Relaxed point defects in BeZn7Se7Te (P1)

Each is one defect in a periodic cell, named by the atoms that it adds and removes. Nearby atoms may have rearranged, and its site needn't be the most stable one. Unless it was free, the lattice is the bulk crystal's, which may come from another functional.

One interstitial Zn atom (Be3Se21Te3Zn22, charge +2), relaxed in r2SCAN:
49
Lattice="-8.4863 -0.7808 -6.269 -8.4879 0.78 6.269 -2.8385 10.2069 -0.0006" pbc="T T T"
Se -12.617 9.039 -4.443
Zn -11.402 0.569 -3.948
Se -9.9 2.686 -3.519
Zn -8.54 4.724 -3.187
Zn -11.401 4.754 -3.223
Se -9.898 6.756 -2.823
Zn -11.42 8.81 -2.337
Se -6.936 0.323 -1.862
Se -12.609 0.346 -1.849
Zn -2.854 2.181 -1.555
Zn -8.525 2.131 -1.459
Zn -14.22 2.185 -1.547
Te -12.785 4.316 -1.123
Te -7.045 4.334 -1.102
Zn -14.138 6.491 -0.938
Zn -8.55 6.514 -0.706
Se -18.487 8.416 -0.439
Se -12.815 8.43 -0.381
Se -7.146 8.451 -0.413
Be -11.318 0.011 -0.002
Be -8.508 10.203 0.009
Se -15.621 1.733 0.405
Se -9.99 1.784 0.428
Se -4.312 1.778 0.386
Zn -16.886 3.745 0.732
Zn -11.208 3.852 0.884
Zn -5.451 3.798 1.045
Se -4.302 5.935 1.123
Se -15.561 5.883 1.151
Se -9.937 5.924 1.165
Zn -16.963 8.026 1.406
Zn -11.299 7.936 1.53
Zn -5.699 7.938 1.514
Se -15.437 9.848 1.825
Se -9.801 9.847 1.817
Zn -14.131 1.485 2.326
Zn -8.49 1.475 2.348
Se -12.719 3.434 2.747
Se -7.093 3.46 2.754
Zn -8.398 5.521 3.022
Zn -13.934 5.501 3.051
Se -12.731 7.544 3.469
Se -7.113 7.547 3.456
Zn -14.154 9.479 3.894
Zn -8.522 9.502 3.881
Se -9.778 1.106 4.419
Te -9.938 5.106 5.064
Zn -11.373 7.215 5.458
Be -11.329 10.973 6.248

One interstitial Be atom (Be4Se21Te3Zn21, charge +2), relaxed in r2SCAN:
49
Lattice="-8.4863 -0.7808 -6.269 -8.4879 0.78 6.269 -2.8385 10.2069 -0.0006" pbc="T T T"
Be -11.29 7.139 -4.713
Se -12.565 9.027 -4.44
Zn -11.403 0.862 -3.834
Se -9.825 2.667 -3.509
Zn -11.198 4.63 -3.16
Se -9.946 6.783 -2.897
Zn -11.299 8.812 -2.248
Se -12.617 0.362 -1.794
Se -6.904 0.406 -1.836
Zn -14.204 2.241 -1.513
Zn -8.503 2.24 -1.474
Zn -2.84 2.226 -1.544
Te -7.054 4.397 -1.197
Te -12.743 4.352 -1.15
Zn -14.176 6.475 -0.786
Zn -8.469 6.469 -0.67
Se -12.811 8.458 -0.391
Se -7.158 8.487 -0.448
Se -18.483 8.428 -0.308
Be -11.273 0.044 0.035
Be -5.65 0.048 0.019
Be -16.943 0.086 -0.026
Se -15.617 1.821 0.427
Se -9.95 1.822 0.432
Se -4.26 1.804 0.426
Zn -5.611 3.783 0.843
Zn -16.855 3.883 0.841
Zn -11.205 3.864 0.878
Se -15.531 5.923 1.16
Se -9.936 5.964 1.152
Se -4.185 6.077 1.165
Zn -16.79 7.951 1.528
Zn -11.299 7.981 1.503
Zn -5.78 7.985 1.495
Se -15.42 9.909 1.845
Se -9.792 9.889 1.831
Zn -14.116 1.554 2.342
Zn -8.457 1.558 2.354
Se -12.691 3.491 2.763
Se -7.039 3.522 2.758
Zn -13.986 5.542 3.013
Zn -8.41 5.544 3.011
Se -12.728 7.583 3.434
Se -7.069 7.537 3.485
Zn -8.391 9.522 3.761
Zn -14.113 9.533 3.884
Se -9.743 1.156 4.422
Te -9.892 5.128 5.091
Zn -11.36 7.197 5.354

Te in place of one Zn atom (Be3Se21Te4Zn20, charge +4), loosely relaxed in r2SCAN:
48
Lattice="-8.4863 -0.7808 -6.269 -8.4879 0.78 6.269 -2.8385 10.2069 -0.0006" pbc="T T T"
Zn -8.317 3.034 -5.345
Se -12.616 9.022 -4.417
Zn -11.309 0.67 -3.928
Se -9.737 2.542 -3.477
Zn -10.652 4.659 -3.107
Se -9.788 6.815 -2.777
Zn -11.304 8.728 -2.366
Zn -5.774 8.795 -2.341
Se -12.654 0.348 -1.885
Se -6.851 0.29 -1.861
Zn -14.301 2.127 -1.622
Zn -3.057 2.148 -1.62
Te -12.906 4.396 -1.565
Zn -8.33 2.177 -1.485
Te -6.937 4.367 -1.1
Zn -8.429 6.448 -0.798
Zn -14.277 6.525 -0.834
Te -3.08 6.469 -0.734
Se -12.841 8.435 -0.466
Se -18.457 8.486 -0.422
Se -7.079 8.395 -0.326
Be -11.336 -0.001 -0.064
Be -0.133 0.058 -0.002
Be -8.446 10.195 0.003
Se -9.981 1.766 0.287
Se -15.648 1.742 0.357
Se -4.307 1.781 0.427
Zn -11.057 3.793 0.882
Zn -5.628 3.719 1.041
Se -9.966 5.92 1.032
Se -15.546 5.887 1.136
Zn -11.232 7.979 1.306
Zn -16.842 7.9 1.585
Zn -5.722 7.989 1.683
Se -15.429 9.848 1.786
Se -9.843 9.893 1.76
Se -4.415 5.686 2.074
Zn -14.159 1.454 2.303
Zn -8.616 1.457 2.284
Se -12.744 3.465 2.571
Se -7.283 3.43 2.777
Zn -8.439 5.58 2.88
Zn -14.063 5.447 3.011
Se -12.744 7.603 3.292
Se -7.232 7.564 3.512
Zn -8.535 9.561 3.751
Se -9.848 1.165 4.402
Te -9.949 5.08 5.056

Te in place of one Zn atom (Be3Se21Te4Zn20, charge +2), loosely relaxed in r2SCAN:
48
Lattice="-8.4863 -0.7808 -6.269 -8.4879 0.78 6.269 -2.8385 10.2069 -0.0006" pbc="T T T"
Be -11.33 9.42 -6.254
Zn -8.517 2.949 -5.461
Se -12.631 9.073 -4.435
Zn -5.703 0.58 -3.953
Zn -11.323 0.697 -3.882
Se -9.929 2.691 -3.519
Zn -11.254 4.734 -3.172
Se -9.943 6.757 -2.795
Zn -11.367 8.699 -2.366
Zn -5.749 8.825 -2.337
Se -6.942 0.313 -1.853
Se -12.618 0.336 -1.828
Zn -8.554 2.108 -1.611
Zn -14.205 2.19 -1.55
Zn -2.805 2.131 -1.4
Te -7.08 4.353 -1.187
Te -12.796 4.33 -1.109
Zn -14.235 6.466 -0.837
Zn -8.595 6.551 -0.816
Zn -2.827 6.437 -0.663
Se -12.824 8.401 -0.391
Se -7.152 8.443 -0.389
Se -18.485 8.452 -0.432
Be -5.659 0.007 0.009
Be -14.141 10.2 -0.018
Se -15.64 1.771 0.401
Se -9.931 1.77 0.382
Se -4.315 1.771 0.445
Zn -11.179 3.809 0.834
Zn -5.453 3.851 0.906
Se -15.876 5.971 0.987
Se -9.903 5.893 1.142
Se -4.263 5.942 1.202
Zn -11.252 7.948 1.445
Zn -5.652 7.96 1.525
Zn -17.098 8.052 1.521
Se -15.432 9.791 1.815
Se -9.782 9.846 1.826
Zn -8.458 1.497 2.33
Se -7.055 3.478 2.698
Se -12.552 3.142 2.788
Te -13.961 5.522 2.838
Zn -8.361 5.522 3.011
Se -7.091 7.542 3.446
Se -12.635 7.734 3.554
Zn -8.493 9.485 3.89
Se -9.73 1.11 4.423
Te -9.957 5.111 5.026

Te in place of one Be atom (Be2Se21Te4Zn21, charge +2), loosely relaxed in r2SCAN:
48
Lattice="-8.4863 -0.7808 -6.269 -8.4879 0.78 6.269 -2.8385 10.2069 -0.0006" pbc="T T T"
Zn -8.456 3.211 -5.363
Se -12.871 8.99 -4.064
Zn -11.421 0.831 -3.88
Zn -5.558 0.724 -3.781
Se -9.912 2.695 -3.525
Zn -11.211 4.758 -3.234
Se -9.91 6.768 -2.794
Zn -5.781 8.58 -2.427
Zn -11.274 8.67 -2.173
Se -12.652 0.333 -1.822
Se -6.946 0.35 -1.822
Zn -8.53 2.224 -1.568
Zn -14.117 2.265 -1.646
Zn -2.998 2.282 -1.549
Te -7.099 4.34 -1.176
Te -12.726 4.371 -1.187
Zn -2.958 6.277 -0.817
Zn -14.201 6.45 -0.795
Zn -8.56 6.434 -0.785
Se -18.259 8.106 -0.481
Se -7.157 8.415 -0.414
Se -12.837 8.416 -0.33
Be -11.312 0.003 -0.003
Be -8.486 10.196 0.002
Te -2.891 10.2 -0.011
Se -10.002 1.797 0.326
Se -4.329 1.777 0.408
Se -15.415 2.062 0.484
Zn -5.571 3.849 0.837
Zn -11.205 3.862 0.835
Se -15.547 5.938 1.169
Se -9.93 5.921 1.157
Se -4.255 5.899 1.167
Zn -5.749 7.792 1.486
Zn -11.321 7.9 1.542
Zn -16.9 7.89 1.615
Se -15.496 9.849 1.789
Se -9.796 9.814 1.801
Zn -8.411 1.523 2.127
Se -12.732 3.523 2.71
Se -7.067 3.452 2.722
Zn -8.415 5.481 2.998
Zn -14.068 5.531 3.052
Se -12.74 7.527 3.484
Se -7.082 7.46 3.472
Zn -8.404 9.456 3.753
Se -10.028 1.182 4.015
Te -9.899 5.043 5.079

Zn in place of one Se atom (Be3Se20Te3Zn22, charge +4), loosely relaxed in r2SCAN:
48
Lattice="-8.4863 -0.7808 -6.269 -8.4879 0.78 6.269 -2.8385 10.2069 -0.0006" pbc="T T T"
Zn -8.239 2.974 -5.205
Se -12.593 9.087 -4.487
Zn -5.831 0.449 -3.969
Zn -11.298 0.681 -3.951
Se -9.919 2.675 -3.555
Zn -11.159 4.737 -3.278
Zn -5.878 4.781 -3.255
Se -9.939 6.793 -2.852
Zn -11.326 8.759 -2.433
Zn -5.806 8.915 -2.35
Se -12.572 0.328 -1.881
Se -6.964 0.369 -1.849
Zn -14.09 2.192 -1.581
Zn -8.583 2.206 -1.597
Zn -2.808 2.082 -1.459
Te -12.685 4.385 -1.194
Zn -8.258 6.605 -1.236
Te -7.17 4.332 -1.082
Zn -14.203 6.434 -0.806
Zn -2.855 6.578 -0.708
Se -12.833 8.406 -0.511
Se -18.436 8.484 -0.45
Se -7.123 8.479 -0.375
Be -14.145 10.164 -0.073
Be -5.65 0.045 -0.047
Se -15.594 1.782 0.328
Se -9.915 1.671 0.392
Se -4.297 1.791 0.396
Zn -11.578 3.271 0.74
Zn -5.457 3.879 0.825
Se -15.663 5.932 1.067
Se -4.221 5.934 1.147
Zn -5.556 7.945 1.49
Zn -17.023 7.953 1.468
Zn -11.572 8.458 1.474
Se -15.431 9.812 1.792
Se -9.724 9.862 1.811
Zn -8.431 1.503 2.339
Se -6.962 3.409 2.694
Se -12.806 3.43 2.792
Zn -11.609 5.418 3.317
Zn -7.901 5.418 3.42
Se -12.718 7.528 3.407
Se -7.017 7.581 3.419
Zn -8.471 9.494 3.901
Se -9.721 1.098 4.375
Te -9.85 5.138 5.091
Be -8.472 0.791 6.254

Zn in place of one Se atom (Be3Se20Te3Zn22, charge -2), relaxed in r2SCAN:
48
Lattice="-8.4863 -0.7808 -6.269 -8.4879 0.78 6.269 -2.8385 10.2069 -0.0006" pbc="T T T"
Zn -8.6 7.09 -4.656
Se -12.595 9.103 -4.431
Zn -5.783 0.618 -3.853
Zn -11.302 0.75 -3.9
Se -9.904 2.723 -3.54
Zn -11.244 4.805 -3.163
Se -9.88 6.737 -2.623
Zn -11.35 8.622 -2.342
Se -12.65 0.33 -1.859
Se -7.03 0.32 -1.755
Zn -2.873 2.255 -1.564
Zn -14.2 2.207 -1.51
Zn -8.564 2.257 -1.493
Te -12.727 4.266 -1.082
Te -7.243 4.473 -1.098
Zn -14.204 6.366 -0.74
Se -12.937 8.425 -0.466
Se -18.494 8.395 -0.398
Se -7.074 8.552 -0.36
Be -14.23 10.15 -0.021
Be -5.624 0.08 0.052
Zn -8.479 6.666 0.255
Se -10.03 1.658 0.413
Se -15.679 1.776 0.415
Se -4.275 1.857 0.419
Zn -16.968 3.872 0.757
Zn -5.59 3.883 0.803
Zn -11.26 3.643 1.134
Zn -11.121 7.887 1.112
Se -15.635 5.898 1.187
Se -4.245 5.946 1.16
Zn -10.338 5.707 1.354
Zn -5.627 7.979 1.578
Se -15.535 9.798 1.834
Se -9.774 9.883 1.84
Zn -8.485 1.497 2.322
Zn -8.215 5.495 2.507
Se -6.989 3.381 2.745
Se -12.95 3.36 2.867
Zn -14.135 5.546 3.122
Se -12.716 7.531 3.367
Se -7.035 7.513 3.521
Zn -14.15 9.416 3.863
Zn -8.502 9.435 3.894
Se -9.805 1.119 4.395
Te -9.856 5.153 4.864
Zn -11.413 7.181 5.399
Be -11.338 10.979 6.239

Zn in place of one Se atom (Be3Se20Te3Zn22, charge -4), loosely relaxed in r2SCAN:
48
Lattice="-8.4863 -0.7808 -6.269 -8.4879 0.78 6.269 -2.8385 10.2069 -0.0006" pbc="T T T"
Zn -8.434 3.082 -5.406
Se -12.599 9.081 -4.477
Zn -11.29 0.738 -3.959
Zn -5.636 0.69 -3.879
Se -9.896 2.685 -3.487
Zn -11.255 4.797 -3.252
Se -9.856 6.71 -2.802
Zn -11.311 8.591 -2.387
Zn -5.736 8.678 -2.27
Se -12.607 0.355 -1.88
Se -6.952 0.277 -1.836
Zn -14.204 2.212 -1.558
Zn -8.45 2.203 -1.513
Te -12.743 4.285 -1.175
Te -7.161 4.409 -1.187
Zn -14.155 6.416 -0.755
Se -18.485 8.425 -0.485
Se -12.849 8.448 -0.457
Se -7.217 8.421 -0.39
Be -5.591 0.009 0.02
Be -14.165 10.177 -0.038
Zn -9.374 6.089 0.071
Se -9.963 1.691 0.358
Se -15.629 1.778 0.413
Se -4.272 1.824 0.363
Zn -10.775 4.04 0.663
Zn -5.616 3.841 0.783
Zn -10.921 7.804 1.046
Se -4.288 5.932 1.126
Se -15.55 5.899 1.185
Zn -17.036 7.89 1.482
Zn -5.704 7.981 1.458
Se -15.475 9.805 1.796
Se -9.766 9.924 1.815
Zn -8.115 5.738 2.191
Zn -10.526 5.798 2.245
Zn -8.469 1.54 2.304
Se -12.707 3.392 2.669
Se -7.022 3.452 2.744
Zn -13.991 5.468 3.12
Se -12.796 7.604 3.438
Se -6.975 7.593 3.526
Zn -8.477 9.475 3.836
Se -9.777 1.15 4.387
Zn -11.34 3.069 4.662
Te -9.82 5.146 5.039
Zn -11.427 7.174 5.383
Be -8.477 0.795 6.214

Zn in place of one Se atom (Be3Se20Te3Zn22, charge +3, atomic moments summing to 0.5 μB), relaxed in r2SCAN:
48
Lattice="-8.4863 -0.7808 -6.269 -8.4879 0.78 6.269 -2.8385 10.2069 -0.0006" pbc="T T T"
Zn -8.306 3.025 -5.324
Se -12.618 9.074 -4.465
Zn -5.726 0.605 -3.949
Zn -11.31 0.693 -3.937
Se -9.915 2.679 -3.57
Zn -11.182 4.725 -3.252
Zn -5.763 4.729 -3.205
Se -9.948 6.786 -2.841
Zn -11.331 8.755 -2.415
Se -12.587 0.323 -1.864
Se -6.962 0.37 -1.857
Zn -8.59 2.199 -1.59
Zn -2.875 2.098 -1.476
Zn -14.115 2.183 -1.525
Te -12.705 4.378 -1.172
Zn -8.277 6.589 -1.205
Te -7.174 4.327 -1.075
Zn -14.224 6.439 -0.789
Zn -2.893 6.523 -0.724
Se -12.841 8.419 -0.48
Se -18.465 8.452 -0.43
Se -7.116 8.472 -0.392
Be -16.969 0.006 -0.003
Be -5.667 0.028 -0.041
Be -14.168 10.191 -0.027
Se -9.943 1.722 0.408
Se -15.614 1.783 0.372
Se -4.33 1.781 0.423
Zn -11.427 3.522 0.825
Zn -5.496 3.872 0.856
Se -15.628 5.929 1.126
Se -4.247 5.927 1.174
Zn -17.01 7.945 1.476
Zn -5.599 7.931 1.508
Zn -11.548 8.312 1.504
Se -15.448 9.821 1.814
Se -9.749 9.826 1.817
Zn -8.447 1.483 2.342
Zn -11.108 5.544 2.618
Se -6.987 3.405 2.734
Se -12.793 3.464 2.83
Zn -8.036 5.405 3.379
Se -7.061 7.548 3.438
Se -12.728 7.468 3.453
Zn -8.491 9.482 3.917
Zn -14.199 9.575 3.887
Se -9.743 1.107 4.392
Te -9.963 5.116 5.071

Zn in place of one Se atom (Be3Se20Te3Zn22, charge -1, atomic moments summing to 0.6 μB), relaxed in r2SCAN:
48
Lattice="-8.4863 -0.7808 -6.269 -8.4879 0.78 6.269 -2.8385 10.2069 -0.0006" pbc="T T T"
Zn -8.601 7.108 -4.628
Se -12.564 9.088 -4.408
Zn -11.29 0.719 -3.906
Zn -5.778 0.658 -3.887
Se -9.905 2.714 -3.587
Zn -11.203 4.803 -3.191
Se -9.84 6.703 -2.562
Zn -5.743 8.718 -2.372
Zn -11.312 8.597 -2.318
Se -12.638 0.333 -1.858
Se -7.02 0.319 -1.785
Zn -2.876 2.246 -1.573
Zn -14.216 2.192 -1.538
Zn -8.599 2.212 -1.536
Te -12.777 4.294 -1.163
Te -7.149 4.347 -1.142
Zn -14.2 6.414 -0.723
Se -18.494 8.401 -0.379
Se -12.891 8.438 -0.407
Se -7.12 8.494 -0.343
Be -5.663 0.026 0.047
Be -14.221 10.186 0
Zn -8.226 6.379 0.176
Se -10.041 1.73 0.408
Se -15.686 1.788 0.386
Se -4.272 1.788 0.411
Zn -16.968 3.873 0.702
Zn -5.54 3.826 0.821
Zn -11.358 3.739 0.969
Se -15.656 5.909 1.163
Se -4.242 5.921 1.163
Zn -10.299 5.797 1.398
Zn -11.405 7.93 1.47
Zn -5.587 7.989 1.548
Se -15.543 9.821 1.832
Se -9.813 9.825 1.854
Zn -8.499 1.49 2.312
Zn -8.126 5.612 2.58
Se -7.025 3.407 2.717
Se -12.905 3.391 2.816
Zn -14.131 5.527 3.046
Se -12.833 7.56 3.489
Se -6.986 7.579 3.52
Zn -8.513 9.447 3.916
Se -9.804 1.125 4.395
Te -9.865 5.174 4.781
Zn -11.399 7.19 5.436
Be -11.34 10.979 6.247

Zn in place of one Se atom (Be3Se20Te3Zn22, charge -3, atomic moments summing to 0.5 μB), relaxed in r2SCAN:
48
Lattice="-8.4863 -0.7808 -6.269 -8.4879 0.78 6.269 -2.8385 10.2069 -0.0006" pbc="T T T"
Zn -8.586 7.092 -4.748
Se -12.584 9.099 -4.462
Zn -5.757 0.624 -3.892
Zn -11.294 0.748 -3.943
Se -9.891 2.708 -3.544
Zn -11.227 4.799 -3.224
Se -9.856 6.731 -2.718
Zn -11.324 8.611 -2.364
Se -12.598 0.331 -1.874
Se -6.996 0.306 -1.793
Zn -14.16 2.208 -1.551
Zn -8.513 2.249 -1.52
Te -12.696 4.275 -1.129
Te -7.221 4.457 -1.129
Zn -14.152 6.377 -0.719
Se -18.493 8.408 -0.469
Se -12.856 8.414 -0.443
Se -7.128 8.512 -0.386
Be -5.6 0.069 0.033
Be -14.179 10.132 -0.033
Zn -8.816 6.664 0.08
Se -9.988 1.644 0.373
Se -15.652 1.776 0.37
Se -4.265 1.859 0.375
Zn -16.981 3.858 0.733
Zn -5.599 3.874 0.791
Zn -11.152 3.698 0.996
Se -4.244 5.946 1.121
Se -15.615 5.883 1.166
Zn -11.015 7.857 1.162
Zn -5.639 7.987 1.505
Zn -10.314 5.697 1.651
Se -15.519 9.796 1.795
Se -9.748 9.926 1.833
Zn -8.472 1.535 2.31
Zn -8.053 5.662 2.341
Se -6.987 3.424 2.747
Se -12.889 3.342 2.776
Zn -14.106 5.498 3.11
Se -12.762 7.549 3.37
Se -6.945 7.574 3.534
Zn -14.182 9.424 3.888
Zn -8.468 9.451 3.863
Se -9.794 1.133 4.373
Zn -11.345 3.06 4.657
Te -9.821 5.153 4.847
Zn -11.403 7.16 5.348
Be -8.484 0.784 6.204

Zn in place of one Te atom (Be3Se21Te2Zn22, charge -2), loosely relaxed in r2SCAN:
48
Lattice="-8.4863 -0.7808 -6.269 -8.4879 0.78 6.269 -2.8385 10.2069 -0.0006" pbc="T T T"
Zn -9.221 3.475 -5.579
Se -12.619 9.074 -4.453
Zn -11.365 0.691 -3.883
Se -9.979 2.657 -3.414
Zn -11.306 4.73 -3.197
Se -9.918 6.753 -2.882
Zn -11.339 8.682 -2.376
Se -6.945 0.313 -1.873
Se -12.654 0.386 -1.797
Zn -14.322 2.238 -1.514
Zn -8.513 2.183 -1.501
Zn -2.639 2.162 -1.273
Te -7.057 4.307 -1.214
Te -12.81 4.346 -1.129
Zn -8.531 6.418 -0.913
Zn -14.285 6.465 -0.787
Se -7.12 8.374 -0.456
Se -12.841 8.434 -0.405
Se -18.377 8.493 -0.382
Be -16.93 0.037 -0.011
Be -11.322 0.015 0.029
Be -8.494 10.142 -0.009
Se -9.967 1.791 0.437
Se -15.818 1.95 0.389
Se -4.358 1.697 0.451
Zn -5.559 3.821 0.876
Zn -11.25 3.858 0.913
Se -9.944 5.954 0.968
Se -15.629 5.89 1.148
Se -4.21 5.883 1.101
Zn -5.582 7.896 1.447
Zn -11.36 7.878 1.534
Zn -16.871 7.963 1.489
Se -9.812 9.8 1.814
Se -15.419 9.882 1.877
Zn -14.201 1.596 2.229
Zn -8.434 1.519 2.37
Se -7.103 3.536 2.725
Se -12.685 3.409 2.814
Zn -14.004 5.478 2.949
Zn -8.611 5.74 3.036
Se -7.018 7.591 3.391
Se -12.555 7.345 3.577
Zn -14.021 9.288 3.877
Zn -8.475 9.485 3.877
Se -9.728 0.963 4.404
Zn -9.973 4.899 4.668
Zn -10.625 6.921 5.862

Zn in place of one Te atom (Be3Se21Te2Zn22, charge -4), loosely relaxed in r2SCAN:
48
Lattice="-8.4863 -0.7808 -6.269 -8.4879 0.78 6.269 -2.8385 10.2069 -0.0006" pbc="T T T"
Se -12.643 9.055 -4.462
Zn -11.306 0.774 -3.975
Se -9.819 2.661 -3.541
Zn -11.255 4.657 -3.366
Se -9.922 6.728 -2.836
Zn -11.32 8.704 -2.428
Zn -5.688 8.698 -2.328
Se -6.956 0.335 -1.831
Se -12.57 0.354 -1.848
Zn -14.229 2.173 -1.583
Zn -8.603 2.206 -1.507
Te -12.766 4.342 -1.227
Te -7.096 4.317 -1.141
Zn -14.258 6.484 -0.844
Zn -8.642 6.394 -0.748
Se -12.812 8.454 -0.452
Se -7.201 8.384 -0.395
Se -18.454 8.472 -0.398
Zn -2.156 4.247 -0.057
Be -16.953 0.006 -0.015
Be -11.303 0.029 0.012
Zn -16.754 4.01 0.102
Be -8.506 10.172 0.065
Se -4.343 1.707 0.397
Se -15.606 1.755 0.411
Se -9.99 1.796 0.488
Zn -11.262 3.93 0.852
Zn -5.561 3.779 0.958
Se -4.327 5.933 1.106
Se -9.924 5.916 1.229
Se -15.521 5.98 1.184
Zn -11.363 7.845 1.481
Zn -16.964 7.933 1.478
Zn -5.729 7.864 1.623
Se -15.453 9.856 1.841
Se -9.824 9.762 1.854
Zn -14.155 1.522 2.332
Zn -8.401 1.482 2.396
Se -12.758 3.456 2.726
Se -7.121 3.478 2.785
Zn -14.045 5.515 3.054
Se -12.785 7.561 3.447
Se -7.187 7.464 3.5
Zn -8.444 9.456 3.932
Zn -9.275 5.274 4.16
Se -9.768 1.071 4.418
Zn -10.907 3.369 4.517
Zn -10.845 7.05 4.969

Zn in place of one Te atom (Be3Se21Te2Zn22, charge -3, atomic moments summing to 0.5 μB), loosely relaxed in r2SCAN:
48
Lattice="-8.4863 -0.7808 -6.269 -8.4879 0.78 6.269 -2.8385 10.2069 -0.0006" pbc="T T T"
Se -12.648 9.036 -4.468
Zn -11.296 0.756 -3.964
Zn -5.674 0.731 -3.907
Se -9.842 2.681 -3.703
Zn -11.242 4.653 -3.355
Se -9.922 6.709 -2.789
Zn -11.329 8.68 -2.422
Zn -5.715 8.681 -2.33
Se -6.986 0.318 -1.831
Se -12.548 0.366 -1.838
Zn -14.201 2.173 -1.586
Zn -8.653 2.203 -1.631
Zn -2.828 2.273 -1.428
Te -12.735 4.345 -1.199
Te -7.136 4.287 -1.137
Zn -14.199 6.497 -0.784
Zn -8.656 6.359 -0.681
Zn -1.915 4.166 -0.518
Se -7.223 8.36 -0.385
Se -18.451 8.482 -0.383
Se -12.786 8.461 -0.415
Zn -16.568 3.971 -0.11
Be -11.297 0.032 0.033
Be -8.567 10.128 0.073
Se -15.587 1.742 0.406
Se -9.979 1.808 0.439
Se -4.434 1.661 0.465
Zn -5.606 3.796 0.949
Zn -11.243 3.906 0.9
Se -4.255 5.883 1.041
Se -15.535 5.951 1.177
Se -9.915 5.899 1.35
Zn -11.373 7.84 1.533
Zn -5.665 7.82 1.527
Zn -16.97 7.916 1.516
Se -15.465 9.849 1.843
Se -9.866 9.769 1.885
Zn -8.439 1.523 2.386
Se -12.746 3.437 2.78
Se -7.131 3.503 2.807
Zn -14.079 5.484 3.074
Se -12.822 7.533 3.471
Se -7.086 7.57 3.507
Zn -8.461 9.517 3.933
Zn -8.953 5.877 4.055
Se -9.807 1.073 4.426
Zn -10.993 7.126 5.097
Be -8.48 0.792 6.256

Be in place of one Se atom (Be4Se20Te3Zn21, charge +2), relaxed in r2SCAN:
48
Lattice="-8.4863 -0.7808 -6.269 -8.4879 0.78 6.269 -2.8385 10.2069 -0.0006" pbc="T T T"
Be -10.992 9.262 -5.781
Zn -8.485 3.058 -5.441
Zn -8.582 7.009 -4.736
Se -12.614 8.997 -4.375
Zn -11.276 0.693 -3.923
Zn -5.757 0.723 -3.916
Se -9.894 2.673 -3.492
Zn -11.206 4.739 -3.167
Se -9.886 6.739 -2.726
Zn -11.336 8.662 -2.29
Se -12.574 0.308 -1.851
Se -6.933 0.29 -1.79
Zn -8.352 2.239 -1.72
Zn -2.784 1.657 -1.623
Zn -14.146 2.135 -1.506
Te -12.776 4.314 -1.153
Te -7.022 4.334 -1.099
Zn -2.924 6.287 -0.807
Zn -14.207 6.44 -0.795
Zn -8.502 6.453 -0.744
Se -18.478 8.339 -0.413
Se -12.814 8.4 -0.352
Se -7.075 8.42 -0.397
Be -14.18 10.132 -0.017
Be -8.408 10.152 0.061
Se -4.235 1.712 0.401
Se -15.664 1.76 0.402
Se -10.071 1.795 0.57
Zn -5.422 3.8 0.895
Zn -11.263 4.012 0.877
Se -15.598 5.892 1.15
Se -4.207 5.887 1.207
Se -9.9 5.973 1.21
Zn -5.656 7.846 1.536
Zn -11.346 7.93 1.573
Se -9.734 9.776 1.846
Se -15.474 9.859 1.827
Zn -8.115 1.583 1.943
Be -11.456 1.543 2.403
Se -12.744 3.413 2.773
Se -6.993 3.479 2.778
Zn -8.421 5.494 3.102
Zn -14.212 5.95 3.116
Se -7.083 7.492 3.491
Se -12.753 7.825 3.563
Zn -8.447 9.454 3.932
Zn -14.037 10.042 4.082
Te -10.021 4.856 5.031

Be in place of one Se atom (Be4Se20Te3Zn21, charge +4), loosely relaxed in r2SCAN:
48
Lattice="-8.4863 -0.7808 -6.269 -8.4879 0.78 6.269 -2.8385 10.2069 -0.0006" pbc="T T T"
Be -10.964 9.307 -5.723
Zn -8.417 3.036 -5.337
Zn -8.711 6.833 -4.801
Se -12.607 9.019 -4.376
Zn -11.228 0.704 -3.867
Zn -5.827 0.704 -3.805
Se -9.905 2.696 -3.48
Zn -11.209 4.75 -3.149
Se -9.87 6.738 -2.722
Zn -5.94 8.252 -2.408
Zn -11.34 8.639 -2.312
Se -12.556 0.303 -1.833
Se -6.967 0.284 -1.746
Zn -8.369 2.252 -1.732
Zn -14.121 2.118 -1.472
Zn -3.19 2.642 -1.308
Te -12.775 4.305 -1.146
Te -7.002 4.308 -1.081
Zn -14.201 6.43 -0.804
Zn -8.473 6.434 -0.759
Zn -2.903 6.401 -0.688
Se -18.48 8.413 -0.423
Se -12.789 8.365 -0.368
Se -7.072 8.42 -0.354
Be -14.095 10.095 -0.088
Be -8.438 10.166 0.028
Se -4.313 1.739 0.532
Se -15.613 1.783 0.456
Se -9.993 1.8 0.477
Zn -11.143 4.085 0.764
Zn -5.508 3.843 1.01
Se -15.563 5.882 1.155
Se -4.225 5.892 1.24
Se -9.833 5.993 1.197
Zn -11.291 7.939 1.49
Zn -5.604 7.86 1.581
Se -9.715 9.769 1.848
Se -15.428 9.902 1.831
Be -11.649 1.642 1.861
Zn -8.054 1.589 1.91
Se -12.639 3.354 2.744
Se -7.044 3.472 2.866
Zn -8.359 5.534 3.055
Zn -14.168 5.72 3.084
Se -12.637 7.539 3.498
Se -7.057 7.518 3.492
Zn -8.421 9.459 3.928
Te -9.859 5.119 5.124
